Relaxed structures: In0.1875Ga0.8125As/In0.6875Ga0.3125P on GaAs(001)

Each layer is strained to the substrate's lattice, and an alloy is one quasirandom cell.

A superlattice of the two layers (As24Ga26In22P24), relaxed in r2SCAN:
96
Lattice="7.9917 0 0 0 7.9917 0 0 0 34.9582" pbc="T T T"
In 0.006 0.004 0.806
Ga 3.991 0.003 0.772
Ga 0.004 3.991 0.751
Ga 3.991 3.991 0.751
As 2.016 3.99 2.185
As 5.976 3.993 2.177
As 2.114 0.002 2.291
As 5.879 0 2.279
Ga 2.054 2.02 3.642
Ga 5.938 2.018 3.634
Ga 2.054 5.969 3.636
Ga 5.938 5.97 3.631
As 7.99 1.999 4.933
As 7.991 5.99 4.93
As 3.998 2.011 5.142
As 3.997 5.979 5.139
In -0.001 3.995 6.557
Ga 3.997 3.996 6.563
In -0.001 7.99 6.554
Ga 3.997 7.991 6.57
As 2.087 -0.001 8.09
As 2.103 3.995 8.062
As 5.889 3.995 8.064
As 5.905 7.991 8.092
Ga 2.051 2.016 9.479
Ga 5.941 2.016 9.479
Ga 2.051 5.975 9.478
Ga 5.941 5.975 9.479
As 0 2.099 10.808
As 0 5.892 10.807
As 3.996 2 10.958
As 3.996 5.991 10.957
Ga 0 3.996 12.345
In 0 7.991 12.306
Ga 3.997 3.996 12.368
Ga 3.997 7.991 12.358
As 2.007 3.997 13.786
As 5.986 3.997 13.788
As 2.08 7.989 13.827
As 5.913 7.99 13.83
Ga 2.031 1.995 15.21
Ga 5.964 1.995 15.216
Ga 2.032 5.996 15.218
Ga 5.964 5.997 15.221
As 0.005 1.982 16.552
As 0.003 6.01 16.562
As 3.994 1.926 16.662
As 3.996 6.065 16.672
In 0.007 0.005 18.221
Ga 3.994 0.005 18.179
In 0.008 3.991 18.166
In 3.992 3.991 18.206
P 2.122 0.006 19.634
P 5.874 0.016 19.616
P 1.99 3.994 19.701
P 6.006 3.981 19.68
In 2.04 1.996 21.212
In 5.954 1.995 21.206
In 2.043 6 21.199
In 5.957 5.999 21.151
P 7.973 6.01 22.637
P 7.99 1.987 22.684
P 4 2.105 22.807
P 4.025 5.894 22.761
Ga 4.017 4.022 24.202
In 7.967 4.02 24.186
In 4.019 7.976 24.179
In 7.963 7.973 24.187
P 2.103 4.097 25.586
P 1.998 7.895 25.647
P 5.987 0.003 25.739
P 5.885 3.997 25.678
In 2.029 2.006 27.016
Ga 5.95 1.997 27.026
Ga 2.037 5.995 27.005
Ga 5.959 5.997 27.016
P 0.004 5.97 28.261
P 7.887 2.02 28.353
P 3.997 6.088 28.382
P 4.089 1.898 28.472
In 4.016 4.017 29.835
In 7.974 7.966 29.818
In 7.968 4.022 29.858
Ga 4.019 7.968 29.853
P 2.09 7.987 31.242
P 2.01 3.996 31.327
P 5.906 7.964 31.286
P 5.978 4.015 31.375
In 2.031 1.982 32.82
In 5.962 1.98 32.833
In 2.032 6.005 32.826
In 5.962 6.006 32.88
P 0.004 2.072 34.323
P 0.015 5.917 34.341
P 3.992 1.985 34.417
P 3.982 6.004 34.435
